Relaxed crystal structures

SrInSnH (P3m1), relaxed in r2SCAN+rVV10:
{"group": "P3m1", "cell": {"a": 4.653, "c": 5.185}, "sites": [["Sr", "1a", 0, 0, 0], ["In", "1b", "1/3", "2/3", 0.4262], ["Sn", "1c", "2/3", "1/3", 0.5816], ["H", "1b", "1/3", "2/3", 0.0571]]}

SrInGeH (P3m1), relaxed in r2SCAN:
{"group": "P3m1", "cell": {"a": 4.433, "c": 5.157}, "sites": [["Sr", "1a", 0, 0, 0], ["In", "1b", "1/3", "2/3", 0.4637], ["Ge", "1c", "2/3", "1/3", 0.6004], ["H", "1b", "1/3", "2/3", 0.0882]]}

SrCdSbH (P3m1), relaxed in r2SCAN+rVV10:
{"group": "P3m1", "cell": {"a": 4.64, "c": 5.063}, "sites": [["Sr", "1a", 0, 0, 0], ["Cd", "1b", "1/3", "2/3", 0.4259], ["Sb", "1c", "2/3", "1/3", 0.5806], ["H", "1b", "1/3", "2/3", 0.0544]]}

SrGaSnH (P3m1), relaxed in r2SCAN+rVV10:
{"group": "P3m1", "cell": {"a": 4.432, "c": 5.107}, "sites": [["Sr", "1a", 0, 0, 0], ["Ga", "1b", "1/3", "2/3", 0.4036], ["Sn", "1c", "2/3", "1/3", 0.5481], ["H", "1b", "1/3", "2/3", 0.0679]]}
